Relaxed structures: amorphous Hf59Zr35Ti6 oxide

A learned potential made each cell by melting and quenching, and DFT then relaxed it at 0 K.

A cell of the glass, with its volume free (Hf20O68Ti2Zr12), relaxed in r2SCAN+rVV10:
102
Lattice="10.9197 0 0 0 10.9197 0 0 0 10.9197" pbc="T T T"
O 7.964 7.271 0.061
O 1.959 2.323 0.249
O 2.725 5.794 0.336
Hf 8.609 5.335 0.404
Hf 10.648 10.571 0.381
Zr 3.831 2.135 0.688
O 6.397 1.812 0.833
Hf 10.893 2.975 0.826
O 6.705 4.588 0.77
O 1.517 9.915 0.908
O 10.723 7.264 0.972
O 8.798 9.84 0.984
Zr 4.618 5.394 1.108
O 6.008 9.601 1.207
O 8.853 3.399 1.297
Hf 3.288 9.411 1.299
O 10.597 1.169 1.553
Hf 1.205 6.086 1.669
O 5.578 7.126 1.708
O 3.838 0.463 1.905
Hf 9.202 8.089 1.9
O 4.705 3.526 2.06
O 0.846 4.181 2.096
O 2.517 7.714 2.084
Hf 7.035 3.12 2.269
O 8.685 6.03 2.368
Hf 5.996 8.654 3.054
O 10.448 9.01 3.142
O 3.617 5.523 3.178
O 4.018 9.237 3.344
O 7.905 8.184 3.484
O 6.708 4.544 3.742
Ti 4.064 3.856 3.83
O 1.125 6.363 3.762
Zr 4.372 0.572 3.862
O 5.552 2.277 3.911
O 2.955 2.41 3.856
O 8.088 2.393 3.909
Zr 2.835 7.527 4.092
O 6.165 10.432 4.117
Hf 7.72 6.212 4.202
O 5.872 7.133 4.512
O 0.476 0.816 4.585
Hf 10.879 9.869 4.825
O 0.124 3.27 4.922
O 1.82 9.043 4.99
Zr 9.573 1.973 5.083
O 9.017 10.881 5.196
O 9.301 5.663 5.329
O 3.147 0.341 5.395
Zr 0.435 5.307 5.362
Hf 6.589 3.209 5.527
O 4.766 4.164 5.534
Zr 1.801 2.103 5.598
O 2.238 4.259 5.87
O 3.904 7.833 5.88
Zr 7.124 10.416 5.943
O 6.193 1.328 6.27
O 6.914 5.453 6.306
O 0.772 6.93 6.391
O 7.326 8.408 6.387
O 8.439 3.096 6.473
Hf 5.662 7.115 6.641
Hf 3.065 9.549 6.682
O 0.028 9.624 6.904
O 5.134 9.995 7.016
O 0.517 1.504 7.243
O 3.257 2.216 7.209
Hf 3.721 4.215 7.327
Zr 8.64 5.06 7.419
O 10.634 4.589 7.476
O 8.284 10.503 7.657
O 4.094 6.129 7.801
Zr 4.862 0.948 7.939
O 5.561 3.384 7.907
O 9.318 6.913 8.002
O 2.945 0.025 8.08
Hf 0.354 7.859 8.071
O 2.35 8.367 8.22
Hf 10.178 0.147 8.259
Zr 8.096 8.558 8.385
O 6.4 7.42 8.537
O 2.268 3.929 8.779
Hf 1.961 1.717 9.022
Ti 0.54 4.527 9.099
O 1.169 6.38 9.226
O 10.014 9.152 9.246
O 6.503 1.331 9.253
O 7.986 4.512 9.331
Hf 3.166 6.908 9.481
O 0.756 0.215 9.609
O 0.114 2.791 9.616
O 6.842 9.572 9.693
O 3.925 1.339 9.802
Hf 6.359 3.292 9.79
O 9.136 0.678 10.04
O 5.007 6.258 10.236
O 4.582 3.754 10.52
O 3.93 8.547 10.512
Hf 6.027 7.95 10.694
O 10.53 4.925 10.762
Zr 7.363 0.151 10.875

A cell of the glass, with its volume free (Hf20O68Ti2Zr12), relaxed in r2SCAN+rVV10:
102
Lattice="10.8052 0 0 0 10.8052 0 0 0 10.8052" pbc="T T T"
O 3.456 2.148 0.002
Hf 5.376 8.929 0.137
Zr 2.73 0.303 0.275
Hf 5.525 2.43 0.311
Zr 2.503 7.411 0.487
O 9.224 1.872 0.568
O 9.096 9.494 0.644
O 7.171 3.798 0.778
O 9.841 6.656 0.827
Hf 5.448 5.642 0.964
Hf 10.279 0.122 1.269
O 1.405 3.911 1.329
O 3.34 5.683 1.352
Hf 8.291 7.909 1.459
O 6.561 1.389 1.64
O 4.622 3.778 1.584
Ti 10.635 4.988 1.55
O 4.597 7.698 1.59
O 6.632 9.353 1.673
O 1.503 0.648 1.886
O 3.915 10.406 2.086
O 6.934 6.29 2.22
O 1.914 8.186 2.284
Zr 8.075 2.575 2.516
O 9.309 4.344 2.582
O 0.873 5.878 2.829
O 9.467 1.156 2.943
O 10.489 9.559 2.918
Hf 6.095 0.036 3.108
Zr 2.737 4.645 3.118
Hf 3.677 8.402 3.224
O 9.169 7.233 3.278
O 2.208 2.686 3.503
Zr 2.597 0.713 3.576
O 7.039 3.944 3.767
Zr 0.336 7.75 3.752
O 4.613 1.365 3.945
Hf 7.947 5.716 3.908
O 7.116 1.517 4.094
O 4.564 4.467 4.071
O 3.36 6.667 4.135
O 7.626 9.747 4.201
O 5.047 9.474 4.302
O 2.493 9.545 4.519
Zr 9.597 10.612 4.515
O 0.688 0.796 4.661
Hf 5.688 2.894 4.85
O 6.368 6.738 4.829
Zr 0.689 2.767 4.955
O 9.664 3.463 5.125
O 1.904 4.523 5.071
O 10.129 8.815 5.375
O 0.507 6.596 5.545
Hf 4.591 5.906 5.587
Hf 6.582 8.696 5.567
O 8.655 5.856 5.892
O 3.006 1.009 6.019
Hf 3.748 9.96 6.072
O 8.937 0.821 6.163
O 4.714 8.015 6.281
O 4.613 3.961 6.418
O 7.027 3.252 6.529
O 5.696 10.416 6.638
Hf 9.859 7.393 6.786
O 1.057 2.972 6.891
Zr 8.9 4.019 6.864
Hf 1.434 5.196 6.873
O 7.786 8.12 6.993
O 3.115 6.199 7.081
Hf 2.773 2.062 7.747
O 5.619 6.089 7.687
O 2.913 9.116 7.684
O 10.411 5.282 7.79
O 10.646 10.267 7.82
Ti 9.341 0.707 7.857
O 4.781 1.966 8.044
O 0.723 7.558 8.012
Zr 5.774 3.901 8.12
Hf 4.089 7.538 8.221
O 9.358 2.549 8.354
Zr 6.038 0.354 8.537
O 2.6 3.887 8.651
O 7.677 4.865 8.693
Hf 7.19 7.034 8.686
O 7.945 10.783 8.696
O 9.106 7.356 8.849
O 2.425 0.531 8.885
O 5.77 8.759 8.862
Hf 1.237 9.467 8.897
O 6.756 2.332 9.421
Hf 10.66 6.439 9.692
O 5.027 4.366 10.039
Hf 8.583 3.287 10.136
O 4.368 6.899 10.124
O 1.755 5.834 10.16
O 5.198 0.175 10.398
O 0.814 8.143 10.422
O 3.241 9.16 10.401
O 10.119 4.53 10.483
O 0.753 10.71 10.503
Zr 2.856 4.142 10.673
O 6.912 7.301 10.715

A cell of the glass, with its volume free (Hf20O68Ti2Zr12), relaxed in r2SCAN+rVV10:
102
Lattice="10.7294 0 0 0 10.7294 0 0 0 10.7294" pbc="T T T"
Hf 3.025 3.103 0.15
Zr 5.534 5.326 0.141
Zr 0.202 8.846 0.051
O 8.668 1.179 0.25
O 0.318 6.821 0.287
Zr 6.085 1.807 0.405
O 3.625 6.617 0.464
O 9.702 3.603 0.621
Hf 10.629 1.791 0.726
O 1.848 4.754 0.746
Hf 2.786 10.674 0.877
O 1.797 8.888 1.164
O 4.24 1.633 1.414
Hf 4.891 8.226 1.403
O 1.81 1.996 1.467
O 6.742 3.599 1.581
O 4.195 4.225 1.612
Hf 8.063 10.286 1.569
O 10.217 10.453 1.666
O 8.86 5.8 1.778
O 6.854 8.692 1.916
O 5.866 6.28 2.008
O 6.832 1.047 2.185
Zr 2.92 5.771 2.254
O 4.255 9.961 2.357
Zr 8.726 3.881 2.49
O 10.116 2.395 2.81
Hf 7.66 7.135 2.876
O 1.916 0.072 2.957
O 3.634 7.595 2.954
Hf 5.648 4.209 3.249
O 9.61 7.986 3.155
Hf 3.156 1.761 3.319
O 1.413 5.793 3.621
Zr 10.48 10.02 3.613
O 8.373 10.456 3.628
O 5.056 2.371 3.854
O 3.965 5.082 3.944
Hf 3.098 9.327 3.928
O 7.207 5.408 3.952
Hf 6.862 1.181 4.187
O 2.01 3.13 4.232
O 7.548 3.08 4.198
O 9.771 4.661 4.174
O 1.175 8.709 4.327
Zr 0.092 6.963 4.5
O 7.184 7.89 4.635
Hf 0.063 2.872 4.815
O 3.36 0.544 4.907
O 10.576 0.829 4.9
O 5.839 10.384 5.035
Hf 2.471 5.003 5.395
Zr 8.229 4.995 5.659
O 3.602 8.922 5.846
O 9.606 9.026 5.772
O 8.016 0.7 6.019
Zr 7.322 9.283 5.956
O 9.8 6.315 6.132
O 1.698 6.805 6.052
O 9.248 3.188 6.267
O 0.891 4.165 6.311
Hf 4.467 0.232 6.569
O 5.728 1.91 6.647
O 3.949 4.696 6.578
Hf 9.985 0.189 6.756
O 6.79 4.201 6.998
O 7.6 6.749 7.048
O 0.642 1.776 7.077
Hf 2.179 8.42 7.2
O 0.96 10.043 7.34
Zr 7.599 2.292 7.375
O 3.419 1.883 7.513
O 5.893 9.535 7.508
Hf 9.528 7.698 7.651
Hf 4.649 3.537 7.899
O 8.607 9.548 7.93
Zr 10.63 3.479 8.036
O 3.347 10.026 8.116
O 9.218 1.271 8.359
Hf 1.904 0.884 8.486
Ti 7.326 5.546 8.496
O 8.745 4.161 8.56
O 3.221 7.349 8.577
O 0.574 7.934 8.679
O 5.512 5.424 8.753
Zr 4.832 8.573 8.997
O 6.804 1.649 9.103
O 0.353 5.163 9.061
O 3.012 4.35 9.173
O 8.769 6.827 9.229
Ti 8.104 0.052 9.495
O 0.855 2.477 9.653
Hf 2.014 6.033 9.824
O 3.207 1.241 10.006
O 5.056 3.298 10.097
O 0.985 10.716 10.229
O 5.837 7.505 10.317
O 7.439 5.21 10.393
Hf 9.55 5.472 10.542
O 8.906 9.381 10.533
O 4.087 9.413 10.626
O 6.607 10.513 10.637

A cell of the glass, with its volume free (Hf20O66Ti2Zr11), relaxed in r2SCAN+rVV10:
99
Lattice="10.5589 0 0 0 10.5589 0 0 0 10.5589" pbc="T T T"
Zr 9.969 4.904 0.011
Zr 6.171 4.892 0.39
Hf 2.186 2.443 0.505
O 8.348 0.739 0.907
O 10.531 3.051 0.976
O 8.814 7.886 0.993
Ti 5.089 0.277 1.096
O 6.105 6.84 1.13
O 10.382 9.718 1.055
O 4.236 2.067 1.19
O 2.458 4.268 1.228
O 8.317 5.292 1.241
O 0.56 6.051 1.231
O 6.332 9.339 1.176
O 7.03 3.122 1.366
Zr 10.095 1.174 1.823
Hf 4.555 8.021 1.784
O 2.043 8.779 1.799
O 1.697 0.989 1.924
O 3.22 6.585 1.919
Hf 0.116 7.832 2.018
O 5.03 4.592 2.113
O 6.144 0.935 2.533
Zr 7.552 7.411 2.558
O 4.134 9.917 2.642
Hf 5.239 2.725 2.873
Zr 8.252 4.097 2.941
Hf 3.067 4.98 3.07
O 8.941 2.166 3.246
Hf 1.909 10.14 3.349
O 9.508 6.999 3.533
O 5.749 8.008 3.53
O 3.348 3.068 3.606
O 8.028 9.235 3.555
O 7.269 5.798 3.715
O 10.501 0.387 3.768
O 0.669 8.647 3.925
Hf 6.105 10.01 3.948
O 6.689 3.507 4.204
O 9.67 4.25 4.35
O 1.76 5.743 4.46
O 4.359 5.471 4.67
O 4.972 1.681 4.784
O 1.209 2.561 4.966
Hf 9.494 9.251 5.001
O 2.645 0.202 5.079
Hf 9.935 2.08 5.068
Zr 10.445 5.863 5.299
O 7.339 0.416 5.364
Zr 6.246 5.602 5.434
Hf 3.054 2.227 5.49
O 5.124 9.653 5.71
Hf 6.605 2.24 5.876
O 10.034 0.211 6.244
Hf 3.16 6.123 6.247
O 2.466 8.043 6.236
O 8.19 6.005 6.361
O 10.162 7.76 6.387
O 7.837 8.698 6.372
O 8.501 2.591 6.491
O 2.936 3.979 6.68
O 6.423 4.101 6.783
O 10.234 4.284 6.805
O 5.126 6.698 6.824
Hf 3.319 9.777 6.759
O 1.251 5.882 6.968
Hf 6.493 9.937 7.229
O 3.508 1.223 7.274
O 6.067 1.34 7.6
Hf 8.373 4.365 7.59
O 0.685 2.224 7.724
Ti 1.352 3.912 7.765
Hf 8.383 7.45 7.944
Zr 1.02 7.659 8.001
O 4.74 9.249 8.106
Hf 10.438 0.468 8.248
O 1.637 9.702 8.194
O 3.019 6.725 8.401
O 9.605 6.059 8.796
O 9.693 8.883 8.824
O 6.937 6.114 8.896
Zr 5.1 7.256 8.888
O 7.048 8.716 8.94
O 8.54 0.638 8.951
Hf 4.501 1.75 9.004
O 2.912 2.902 9.28
O 8.646 3.605 9.45
O 1.196 4.747 9.45
O 5.882 3.227 9.568
O 4.488 5.571 10.033
O 1.267 7.738 10.044
O 6.007 0.677 10.079
O 0.782 0.917 10.069
Hf 7.496 2.074 10.155
O 3.465 0.362 10.287
O 3.898 8.169 10.441
Zr 2.56 6.07 10.509
Hf 8.298 9.52 10.477
Zr 1.841 9.703 10.51

A cell of the glass, with its volume free (Hf20O68Ti2Zr12), relaxed in r2SCAN+rVV10:
102
Lattice="10.8284 0 0 0 10.8284 0 0 0 10.8284" pbc="T T T"
O 6.711 4.489 0.021
Hf 1.279 10.317 0.013
O 6.803 1.768 0.242
O 2.059 1.816 0.634
Hf 4.444 8.297 0.744
O 3.649 6.385 0.942
Zr 7.828 8.538 0.866
O 2.584 9.098 0.989
Hf 4.861 4.634 1.14
O 8.331 6.582 1.061
O 8.11 10.579 1.091
O 9.713 1.771 1.161
O 9.895 4.739 1.289
Hf 5.616 0.614 1.378
O 1.225 6.757 1.417
O 4.806 2.586 1.604
O 9.704 8.619 1.772
O 5.989 9.173 1.911
O 0.736 10.678 1.994
Hf 10.202 6.659 2.124
O 3.052 4.328 2.172
O 3.785 0.389 2.32
Hf 2.804 2.302 2.404
O 5.733 5.79 2.486
Hf 9.765 3.175 2.585
Hf 9.598 10.656 2.551
Hf 2.632 6.225 2.925
O 3.743 8.1 2.974
Zr 2.41 9.844 3.004
O 0.897 3.029 3.069
O 7.742 3.803 3.073
O 6.28 0.478 3.339
O 8.893 1.474 3.547
Hf 7.153 5.662 3.807
O 0.73 6.13 3.756
O 9.065 6.595 3.793
Zr 5.556 9.331 3.965
O 2.246 1.35 4.157
Zr 7.027 2.211 4.177
O 6.673 7.67 4.207
O 9.136 9.589 4.172
O 1.122 9.278 4.351
O 3.489 5.246 4.487
O 4.915 2.49 4.577
O 9.943 3.84 4.612
O 3.755 10.004 4.81
Hf 1 2.922 5.168
O 6.234 4.547 5.243
Hf 10.243 5.68 5.391
Hf 8.348 8.296 5.374
Ti 4.3 4.17 5.547
O 6.788 9.767 5.53
Hf 3.761 1.124 5.6
O 8.04 6.172 5.832
O 2.758 7.448 5.893
O 7.579 1.799 6.033
O 2.954 2.977 6.121
Hf 1.946 9.242 6.136
O 1.064 4.728 6.213
O 10.63 1.948 6.388
O 10.208 7.413 6.468
O 2.151 0.471 6.666
O 5.169 0.598 6.958
O 4.546 5.211 7.117
Hf 6.643 5.584 7.119
Hf 7.241 0.004 7.225
O 9.632 4.543 7.301
O 8.323 8.922 7.379
Zr 8.742 2.724 7.463
O 5.805 7.418 7.49
O 0.438 9.559 7.507
Zr 3.661 7.116 7.595
O 3.489 9.192 7.576
O 6.918 3.813 7.936
Hf 0.527 0.749 7.951
O 9.221 0.733 7.989
Hf 0.624 4.798 8.248
O 1.748 6.531 8.242
O 1.088 2.755 8.509
Zr 10.143 8.097 8.459
O 7.173 1.48 8.687
O 6.218 9.802 8.653
Zr 4.277 10.643 8.721
O 7.737 6.3 8.771
Ti 6.962 8.095 8.837
O 4.326 1.853 9.131
O 2.239 0.332 9.295
O 10.313 6.145 9.45
Zr 6.013 2.969 9.562
O 9.015 3.185 9.627
O 3.637 7.681 9.682
O 8.603 8.653 9.826
O 10.527 0.248 9.924
Zr 2.629 2.809 9.852
O 1.737 4.708 10.034
O 0.748 8.494 9.987
O 4.277 4.111 10.08
Zr 8.727 1.203 10.317
Zr 8.604 5.147 10.397
Hf 1.944 6.765 10.35
O 6.208 7.823 10.512
O 4.741 10.293 10.737
